Relaxed structures from a DFT study of the aqueous half-reaction [Ru(HO2)2(H2O)4]²⁺ + e⁻ ⇌ [Ru(HO2)2(H2O)4]⁺; ligand, in any protonation state: peroxide

They can include metastable forms and fragments. Learned potentials proposed many of the starting structures.

A dissolved species (10 H, 8 O and 1 Ru atoms, charge +2, triplet), relaxed in B3LYP-D4 in a continuum of water:
19
pbc="F F F"
Ru -0.119 0.071 -0.264
O 1.293 -1.706 1.352
O 0.176 -1.63 0.506
O 0.007 -2.028 -2.221
O -0.098 -0.662 -2.007
O -2.155 -0.295 -0.132
O 1.904 0.468 -0.362
O -0.192 1.038 1.597
O -0.516 1.917 -1.178
H 1.343 -2.663 1.548
H 0.121 -2.43 -1.328
H -2.703 0.498 0.016
H -2.405 -0.934 0.562
H 2.44 -0.201 0.107
H 2.163 1.334 0.003
H 0.153 0.522 2.348
H 0.247 1.907 1.634
H -1.428 2.078 -1.48
H -0.23 2.717 -0.702

A dissolved species (10 H, 8 O and 1 Ru atoms, charge +2, triplet), relaxed in B3LYP-D4 in a continuum of water:
19
pbc="F F F"
Ru -0.19 0.076 -0.099
O 0.554 -0.391 2.539
O -0.522 0.063 1.763
O -2.907 -0.808 0.209
O -2.053 0.062 -0.458
O 1.89 0.17 0.172
O -0.266 2.141 -0.146
O 0.136 0.066 -2.176
O -0.095 -1.98 -0.09
H 0.256 -0.19 3.448
H -2.343 -1.487 0.64
H 2.339 0.958 -0.183
H 2.159 0.089 1.106
H -0.553 2.519 -0.998
H 0.571 2.584 0.086
H -0.517 0.537 -2.722
H 1.016 0.355 -2.477
H -0.163 -2.406 -0.965
H 0.689 -2.356 0.351

A dissolved species (10 H, 8 O and 1 Ru atoms, charge +2, triplet), relaxed in B3LYP-D4 in a continuum of water:
19
pbc="F F F"
Ru 0.17 -0.158 0.171
O 0.143 2.536 0.911
O 0.977 1.419 0.829
O 2.853 -0.209 -0.839
O 1.888 -0.904 -0.118
O 0.182 -1.038 2.046
O -0.669 -1.947 -0.559
O 0.136 0.666 -1.72
O -1.78 0.514 0.576
H 0.769 3.239 1.176
H 2.39 0.535 -1.283
H -0.613 -0.866 2.583
H 0.297 -2.006 2.026
H -0.095 -2.48 -1.138
H -1.527 -1.864 -1.013
H -0.076 0.04 -2.437
H -0.455 1.434 -1.829
H -2.479 -0.163 0.588
H -2.11 1.25 0.03

A dissolved species (10 H, 8 O and 1 Ru atoms, charge +2, triplet), relaxed in B3LYP-D4 in a continuum of water:
19
pbc="F F F"
Ru 0.184 0.005 -0.21
O -2.09 1.631 0.095
O -1.57 0.543 -0.674
O -0.013 1.248 -2.776
O 0.837 0.731 -1.837
O -0.443 -0.832 1.597
O 2.148 -0.634 0.184
O -0.209 -1.796 -1.163
O 0.527 1.775 0.798
H -2.719 1.184 0.695
H -0.915 1.189 -2.369
H -0.031 -0.461 2.399
H -0.362 -1.801 1.662
H 2.405 -1.518 -0.133
H 2.479 -0.547 1.096
H 0.285 -2.56 -0.813
H -1.15 -2.053 -1.171
H 0.974 1.686 1.659
H -0.337 2.21 0.96

A dissolved species (10 H, 8 O and 1 Ru atoms, charge +2, singlet), relaxed in B3LYP-D4 in a continuum of water:
19
pbc="F F F"
Ru 0.081 -0.134 0.067
O 2.685 -0.253 -0.843
O 1.416 -0.853 -0.955
O -0.734 -2.295 1.58
O 0.127 -1.181 1.564
O -1.617 0.809 0.853
O 1.342 1.143 1.15
O -0.12 1.366 -1.385
O -1.253 -1.35 -0.997
H 3.083 -0.447 -1.715
H -0.876 -2.432 2.539
H -2.437 0.711 0.336
H -1.531 1.754 1.073
H 2.191 1.283 0.692
H 0.966 2.029 1.302
H 0.082 2.273 -1.093
H -0.972 1.403 -1.857
H -1.531 -2.126 -0.476
H -0.901 -1.699 -1.836

A dissolved species (10 H, 8 O and 1 Ru atoms, charge +2, singlet), relaxed in B3LYP-D4 in a continuum of water:
19
pbc="F F F"
Ru 0.127 -0.177 0.057
O 2.748 -0.405 -0.78
O 1.462 -0.962 -0.916
O -0.801 -2.278 1.588
O 0.099 -1.195 1.576
O -1.561 0.833 0.777
O 1.406 1.077 1.146
O 0.017 1.302 -1.424
O -1.145 -1.44 -1.029
H 3.164 -0.635 -1.634
H -0.98 -2.388 2.544
H -2.371 0.741 0.244
H -1.456 1.781 0.972
H 2.268 1.185 0.703
H 1.053 1.975 1.278
H 0.242 2.206 -1.139
H -0.814 1.362 -1.929
H -1.786 -0.966 -1.59
H -1.67 -2.015 -0.442

A dissolved species (10 H, 8 O and 1 Ru atoms, charge +2, singlet), relaxed in B3LYP-D4 in a continuum of water:
19
pbc="F F F"
Ru -0.048 0.142 0.165
O 1.046 0.839 1.454
O 1.739 2.018 1.122
O -1.66 0.901 0.574
O -2.504 0.163 1.427
O -0.27 -1.469 1.487
O -1.027 -0.988 -1.304
O 0.162 1.757 -1.154
O 1.644 -0.736 -0.706
H 2.515 1.975 1.716
H -3.391 0.485 1.169
H 0.068 -2.313 1.137
H -1.206 -1.621 1.712
H -0.769 -0.824 -2.23
H -1.015 -1.954 -1.174
H 0.972 2.272 -0.982
H 0.202 1.494 -2.092
H 1.867 -0.432 -1.604
H 1.678 -1.709 -0.718

A dissolved species with 12 outer waters (34 H, 20 O and 1 Ru atoms, charge +2, singlet), relaxed in B3LYP-D4 in a continuum of water:
55
pbc="F F F"
Ru -0.522 0.652 -0.809
O 0.052 1.313 -3.456
O -0.785 0.511 -2.626
O -2.96 1.629 0.119
O -1.673 1.975 -0.31
O -1.929 -0.903 -0.675
O 0.868 2.225 -0.947
O -0.033 0.416 1.223
O 1.036 -0.736 -0.994
H 0.757 0.646 -3.733
H -3.11 2.315 0.857
H -1.464 -1.773 -0.678
H -2.436 -0.9 0.188
H 1.533 2.165 -0.205
H 1.347 2.186 -1.793
H -0.158 -0.492 1.628
H 0.905 0.736 1.374
H 0.774 -1.652 -0.7
H 1.948 -0.528 -0.623
O -0.803 2.307 3.201
H -1.029 1.819 4.008
H -0.647 1.614 2.522
O 3.526 -0.239 -0.221
H 4.021 -1.041 0.007
H 3.894 0.07 -1.093
O -3.156 -1.124 1.688
H -3.963 -1.701 1.668
H -3.435 -0.278 2.072
O 4.2 0.645 -2.684
H 5.011 0.288 -3.078
H 3.46 0.214 -3.175
O -3.08 3.361 2.059
H -3.837 3.27 2.658
H -2.295 3.047 2.573
O 1.812 -2.476 -5.588
H 2.43 -3.208 -5.43
H 0.944 -2.902 -5.667
O 1.883 3.184 3.433
H 2.236 2.915 4.294
H 0.934 2.92 3.45
O -0.167 -2.951 -0.218
H -0.015 -3.887 -0.414
H -0.265 -2.861 0.759
O -0.645 -1.948 2.25
H -1.616 -1.76 2.231
H -0.418 -2.169 3.166
O 1.912 -0.517 -3.693
H 1.623 -0.881 -2.831
H 1.863 -1.255 -4.35
O 2.254 1.669 1.222
H 3.022 1.101 1.018
H 2.383 2.196 2.047
O -5.35 -2.718 1.605
H -5.646 -2.886 0.696
H -5.189 -3.601 1.976
